Relaxed crystal structures

Sm2NiRh (P21/m), relaxed in r2SCAN:
{"group": "P2_1/m", "cell": {"a": 5.737, "b": 4.1, "c": 7.764, "beta": 109.8}, "sites": [["Sm", "2e", 0.2198, 0.25, 0.4288], ["Sm", "2e", 0.2198, 0.25, 0.9312], ["Ni", "2e", 0.6509, 0.25, 0.7895], ["Rh", "2e", 0.6565, 0.25, 0.287]]}

Ni6InTe2 (I-4m2), relaxed in r2SCAN:
{"group": "I-4m2", "cell": {"a": 3.808, "c": 19.726}, "sites": [["Ni", "2a", 0, 0, 0], ["In", "2b", 0, 0, 0.5], ["Ni", "4f", 0, 0.5, 0.0894], ["Ni", "4f", 0, 0.5, 0.9095], ["Ni", "2c", 0, 0.5, 0.25], ["Te", "4e", 0, 0, 0.1717]]}
